Relaxed crystal structures

Mg16Hf15TiN32 (P-4m2), relaxed in r2SCANh:
{"group": "P-4m2", "cell": {"a": 8.802, "c": 9.109}, "sites": [["Ti", "1a", 0, 0, 0], ["Hf", "1b", 0.5, 0.5, 0], ["Hf", "2g", 0, 0.5, 0.0001], ["Hf", "4i", 0.2489, 0.2489, 0.5], ["Hf", "4j", 0.2474, 0, 0.7535], ["Hf", "4k", 0.2497, 0.5, 0.7496], ["Mg", "1d", 0, 0, 0.5], ["Mg", "1c", 0.5, 0.5, 0.5], ["Mg", "2g", 0, 0.5, 0.4987], ["Mg", "4h", 0.2487, 0.2487, 0], ["Mg", "4j", 0.2492, 0, 0.2444], ["Mg", "4k", 0.2495, 0.5, 0.2499], ["N", "2e", 0, 0, 0.2291], ["N", "2f", 0.5, 0.5, 0.24], ["N", "2g", 0, 0.5, 0.2379], ["N", "2g", 0, 0.5, 0.7605], ["N", "8l", 0.2496, 0.2493, 0.2596], ["N", "4j", 0.248, 0, 0.512], ["N", "4j", 0.2453, 0, 0.9921], ["N", "4k", 0.2492, 0.5, 0.51], ["N", "4k", 0.2496, 0.5, 0.9899]]}

PbMg16Hf15N32 (P-4m2), relaxed in r2SCAN:
{"group": "P-4m2", "cell": {"a": 8.86, "c": 9.153}, "sites": [["Pb", "1a", 0, 0, 0], ["Hf", "1b", 0.5, 0.5, 0], ["Hf", "2g", 0, 0.5, -0.001], ["Hf", "4i", 0.251, 0.251, 0.5], ["Hf", "4j", 0.2512, 0, 0.7477], ["Hf", "4k", 0.2502, 0.5, 0.7505], ["Mg", "1d", 0, 0, 0.5], ["Mg", "1c", 0.5, 0.5, 0.5], ["Mg", "2g", 0, 0.5, 0.5012], ["Mg", "4h", 0.2508, 0.2508, 0], ["Mg", "4j", 0.2507, 0, 0.252], ["Mg", "4k", 0.2501, 0.5, 0.2494], ["N", "2e", 0, 0, 0.2511], ["N", "2f", 0.5, 0.5, 0.2398], ["N", "2g", 0, 0.5, 0.2403], ["N", "2g", 0, 0.5, 0.7587], ["N", "8l", 0.2499, 0.2501, 0.2604], ["N", "4j", 0.2514, 0, 0.5108], ["N", "4j", 0.2576, 0, 0.9911], ["N", "4k", 0.2506, 0.5, 0.5104], ["N", "4k", 0.2507, 0.5, 0.989]]}

Mg15PtHf16N32 (P-4m2), relaxed in r2SCANh:
{"group": "P-4m2", "cell": {"a": 8.778, "c": 9.318}, "sites": [["Pt", "1a", 0, 0, 0], ["Mg", "1b", 0.5, 0.5, 0], ["Mg", "2g", 0, 0.5, 0.0002], ["Mg", "4i", 0.2503, 0.2503, 0.5], ["Mg", "4j", 0.2504, 0, 0.7469], ["Mg", "4k", 0.2485, 0.5, 0.7526], ["Hf", "1d", 0, 0, 0.5], ["Hf", "1c", 0.5, 0.5, 0.5], ["Hf", "2g", 0, 0.5, 0.5026], ["Hf", "4h", 0.2488, 0.2488, 0], ["Hf", "4j", 0.2443, 0, 0.252], ["Hf", "4k", 0.2494, 0.5, 0.2501], ["N", "2e", 0, 0, 0.2794], ["N", "2f", 0.5, 0.5, 0.2622], ["N", "2g", 0, 0.5, 0.2627], ["N", "2g", 0, 0.5, 0.7401], ["N", "8l", 0.2484, 0.2493, 0.2364], ["N", "4j", 0.2524, 0, 0.4869], ["N", "4j", 0.2503, 0, 0.0086], ["N", "4k", 0.2503, 0.5, 0.4866], ["N", "4k", 0.2493, 0.5, 0.0118]]}

Mg16Hf16PN31 (Fmm2), relaxed in r2SCANh:
{"group": "Fmm2", "cell": {"a": 8.851, "b": 17.834, "c": 18.414}, "sites": [["P", "4a", 0, 0, 0.1292], ["Hf", "4a", 0, 0, 0.9962], ["Mg", "4a", 0, 0, 0.2603], ["N", "4a", 0, 0, 0.3793], ["Hf", "4a", 0, 0, 0.4988], ["N", "4a", 0, 0, 0.6188], ["Mg", "4a", 0, 0, 0.7525], ["N", "4a", 0, 0, 0.8796], ["Hf", "8c", 0, 0.2512, -0.0022], ["N", "8c", 0, 0.2526, 0.1179], ["Mg", "8c", 0, 0.2511, 0.2538], ["N", "8c", 0, 0.25, 0.3801], ["Hf", "8c", 0, 0.1354, 0.1251], ["N", "8c", 0, 0.129, 0.2462], ["Mg", "8c", 0, 0.1256, 0.375], ["N", "8c", 0, 0.1246, 0.5047], ["Hf", "8c", 0, 0.1259, 0.625], ["N", "8c", 0, 0.1254, 0.7445], ["Mg", "8c", 0, 0.1255, 0.8752], ["N", "8c", 0, 0.1266, 0.0045], ["Mg", "8d", 0.2664, 0, 0.1261], ["N", "8d", 0.2531, 0, 0.2569], ["Hf", "8d", 0.2506, 0, 0.3746], ["N", "8d", 0.2486, 0, 0.4929], ["Mg", "8b", 0.25, 0.25, 0.1249], ["N", "8b", 0.25, 0.25, 0.2565], ["Hf", "8b", 0.25, 0.25, 0.3746], ["N", "8b", 0.25, 0.25, 0.4936], ["Mg", "16e", 0.249, 0.1251, -0.0004], ["N", "16e", 0.2521, 0.1283, 0.1311], ["Hf", "16e", 0.2492, 0.1254, 0.2502], ["N", "16e", 0.2503, 0.1251, 0.3695]]}

Mg15Hf16RuN32 (P-4m2), relaxed in r2SCANh:
{"group": "P-4m2", "cell": {"a": 8.827, "c": 9.071}, "sites": [["Ru", "1a", 0, 0, 0], ["Mg", "1b", 0.5, 0.5, 0], ["Mg", "2g", 0, 0.5, 0.0017], ["Mg", "4i", 0.25, 0.25, 0.5], ["Mg", "4j", 0.2517, 0, 0.7501], ["Mg", "4k", 0.2495, 0.5, 0.7517], ["Hf", "1d", 0, 0, 0.5], ["Hf", "1c", 0.5, 0.5, 0.5], ["Hf", "2g", 0, 0.5, 0.5014], ["Hf", "4h", 0.2481, 0.2481, 0], ["Hf", "4j", 0.2483, 0, 0.2482], ["Hf", "4k", 0.2501, 0.5, 0.2493], ["N", "2e", 0, 0, 0.2567], ["N", "2f", 0.5, 0.5, 0.2595], ["N", "2g", 0, 0.5, 0.2605], ["N", "2g", 0, 0.5, 0.7423], ["N", "8l", 0.2488, 0.2492, 0.24], ["N", "4j", 0.2495, 0, 0.4896], ["N", "4j", 0.2537, 0, 0.0056], ["N", "4k", 0.2499, 0.5, 0.4905], ["N", "4k", 0.2501, 0.5, 0.0098]]}

Mg15Hf16ZrN32 (P-4m2), relaxed in r2SCAN:
{"group": "P-4m2", "cell": {"a": 8.87, "c": 9.079}, "sites": [["Zr", "1a", 0, 0, 0], ["Mg", "1b", 0.5, 0.5, 0], ["Mg", "2g", 0, 0.5, 0.0009], ["Mg", "4i", 0.2504, 0.2504, 0.5], ["Mg", "4j", 0.2524, 0, 0.7464], ["Mg", "4k", 0.2509, 0.5, 0.7489], ["Hf", "1d", 0, 0, 0.5], ["Hf", "1c", 0.5, 0.5, 0.5], ["Hf", "2g", 0, 0.5, 0.4993], ["Hf", "4h", 0.2532, 0.2532, 0], ["Hf", "4j", 0.2535, 0, 0.2526], ["Hf", "4k", 0.2502, 0.5, 0.251], ["N", "2e", 0, 0, 0.2525], ["N", "2f", 0.5, 0.5, 0.2594], ["N", "2g", 0, 0.5, 0.2585], ["N", "2g", 0, 0.5, 0.7424], ["N", "8l", 0.2503, 0.25, 0.2417], ["N", "4j", 0.2496, 0, 0.4931], ["N", "4j", 0.2503, 0, 0.007], ["N", "4k", 0.2498, 0.5, 0.4911], ["N", "4k", 0.2506, 0.5, 0.0086]]}

Mg15Hf16OsN32 (P-4m2), relaxed in r2SCANh:
{"group": "P-4m2", "cell": {"a": 8.829, "c": 9.056}, "sites": [["Os", "1a", 0, 0, 0], ["Mg", "1b", 0.5, 0.5, 0], ["Mg", "2g", 0, 0.5, 0.0018], ["Mg", "4i", 0.2499, 0.2499, 0.5], ["Mg", "4j", 0.2524, 0, 0.7494], ["Mg", "4k", 0.2494, 0.5, 0.7518], ["Hf", "1d", 0, 0, 0.5], ["Hf", "1c", 0.5, 0.5, 0.5], ["Hf", "2g", 0, 0.5, 0.502], ["Hf", "4h", 0.248, 0.248, 0], ["Hf", "4j", 0.2478, 0, 0.2476], ["Hf", "4k", 0.2501, 0.5, 0.2493], ["N", "2e", 0, 0, 0.2557], ["N", "2f", 0.5, 0.5, 0.2594], ["N", "2g", 0, 0.5, 0.2605], ["N", "2g", 0, 0.5, 0.743], ["N", "8l", 0.2487, 0.2491, 0.2402], ["N", "4j", 0.2494, 0, 0.4898], ["N", "4j", 0.2539, 0, 0.004], ["N", "4k", 0.2499, 0.5, 0.4908], ["N", "4k", 0.2502, 0.5, 0.0096]]}

Mg15PdHf16N32 (I-4m2), relaxed in r2SCAN:
{"group": "I-4m2", "cell": {"a": 8.805, "c": 18.533}, "sites": [["Pd", "2a", 0, 0, 0], ["Mg", "2b", 0, 0, 0.5], ["Mg", "4f", 0, 0.5, -0.0011], ["Mg", "8h", 0.2498, 0.7498, 0.25], ["Mg", "8i", 0.2524, 0, 0.3765], ["Mg", "8i", 0.249, 0, 0.8731], ["Hf", "4e", 0, 0, 0.254], ["Hf", "2c", 0, 0.5, 0.25], ["Hf", "2d", 0, 0.5, 0.75], ["Hf", "8g", 0.2478, 0.2478, 0], ["Hf", "8i", 0.2443, 0, 0.1272], ["Hf", "8i", 0.2516, 0, 0.6238], ["N", "4e", 0, 0, 0.1413], ["N", "4e", 0, 0, 0.3727], ["N", "4f", 0, 0.5, 0.1304], ["N", "4f", 0, 0.5, 0.8698], ["N", "16j", 0.2474, 0.2489, 0.1188], ["N", "8i", 0.2497, 0, 0.0051], ["N", "8i", 0.2509, 0, 0.2457], ["N", "8i", 0.2521, 0, 0.5049], ["N", "8i", 0.251, 0, 0.7422]]}

Mg15Hf16WN32 (Pmm2), relaxed in r2SCAN:
{"group": "Pmm2", "cell": {"a": 8.858, "b": 8.849, "c": 9.052}, "sites": [["W", "1a", 0, 0, 0.0052], ["Mg", "1d", 0.5, 0.5, -0.0005], ["Mg", "1b", 0, 0.5, 0.0014], ["Mg", "1c", 0.5, 0, 0.999], ["Mg", "4i", 0.2505, 0.25, 0.5], ["Mg", "2e", 0.2523, 0, 0.7475], ["Mg", "2g", 0, 0.2534, 0.2524], ["Mg", "2f", 0.2501, 0.5, 0.7511], ["Mg", "2h", 0.5, 0.2497, 0.2488], ["Hf", "1a", 0, 0, 0.4982], ["Hf", "1b", 0, 0.5, 0.5006], ["Hf", "1c", 0.5, 0, 0.4979], ["Hf", "1d", 0.5, 0.5, 0.5002], ["Hf", "4i", 0.2496, 0.2488, -0.0001], ["Hf", "2e", 0.2492, 0, 0.2489], ["Hf", "2g", 0, 0.2497, 0.7499], ["Hf", "2f", 0.2506, 0.5, 0.2494], ["Hf", "2h", 0.5, 0.2496, 0.7502], ["N", "1a", 0, 0, 0.2524], ["N", "1a", 0, 0, 0.7489], ["N", "1b", 0, 0.5, 0.2593], ["N", "1b", 0, 0.5, 0.7433], ["N", "1c", 0.5, 0, 0.2564], ["N", "1c", 0.5, 0, 0.7404], ["N", "1d", 0.5, 0.5, 0.2588], ["N", "1d", 0.5, 0.5, 0.7409], ["N", "4i", 0.2492, 0.2496, 0.2412], ["N", "4i", 0.2493, 0.2494, 0.7587], ["N", "2e", 0.2496, 0, 0.4923], ["N", "2e", 0.2519, 0, 0.0035], ["N", "2f", 0.2497, 0.5, 0.4911], ["N", "2f", 0.2497, 0.5, 0.0088], ["N", "2g", 0, 0.2495, 0.5086], ["N", "2g", 0, 0.249, 0.9958], ["N", "2h", 0.5, 0.25, 0.5086], ["N", "2h", 0.5, 0.2502, 0.9909]]}

Mg16Hf15RuN32 (P-4m2), relaxed in r2SCANh:
{"group": "P-4m2", "cell": {"a": 8.808, "c": 9.089}, "sites": [["Ru", "1a", 0, 0, 0], ["Hf", "1b", 0.5, 0.5, 0], ["Hf", "2g", 0, 0.5, -0.0007], ["Hf", "4i", 0.2488, 0.2488, 0.5], ["Hf", "4j", 0.2481, 0, 0.7549], ["Hf", "4k", 0.25, 0.5, 0.7499], ["Mg", "1d", 0, 0, 0.5], ["Mg", "1c", 0.5, 0.5, 0.5], ["Mg", "2g", 0, 0.5, 0.4987], ["Mg", "4h", 0.2487, 0.2487, 0], ["Mg", "4j", 0.2503, 0, 0.2442], ["Mg", "4k", 0.2496, 0.5, 0.2498], ["N", "2e", 0, 0, 0.2294], ["N", "2f", 0.5, 0.5, 0.2408], ["N", "2g", 0, 0.5, 0.2383], ["N", "2g", 0, 0.5, 0.7592], ["N", "8l", 0.2493, 0.2489, 0.2591], ["N", "4j", 0.2475, 0, 0.5125], ["N", "4j", 0.2496, 0, 0.9939], ["N", "4k", 0.2491, 0.5, 0.5094], ["N", "4k", 0.2502, 0.5, 0.9894]]}

Mg15Hf16GeN32 (P-4m2), relaxed in r2SCANh:
{"group": "P-4m2", "cell": {"a": 8.841, "c": 9.185}, "sites": [["Mg", "1a", 0, 0, 0], ["Mg", "2g", 0, 0.5, 0.0013], ["Mg", "4i", 0.2501, 0.2501, 0.5], ["Mg", "4j", 0.2496, 0, 0.251], ["Mg", "4k", 0.2495, 0.5, 0.2515], ["Hf", "1c", 0.5, 0.5, 0.5], ["Hf", "1d", 0, 0, 0.5], ["Hf", "2g", 0, 0.5, 0.4993], ["Hf", "4h", 0.2482, 0.2482, 0], ["Hf", "4j", 0.2498, 0, 0.7495], ["Hf", "4k", 0.2478, 0.5, 0.7489], ["Ge", "1b", 0.5, 0.5, 0], ["N", "2e", 0, 0, 0.2618], ["N", "2f", 0.5, 0.5, 0.2651], ["N", "2g", 0, 0.5, 0.2609], ["N", "2g", 0, 0.5, 0.7368], ["N", "4j", 0.2476, 0, 0.9882], ["N", "4j", 0.2499, 0, 0.5111], ["N", "4k", 0.2402, 0.5, 0.9874], ["N", "4k", 0.2496, 0.5, 0.51], ["N", "8l", 0.2501, 0.2503, 0.2389]]}
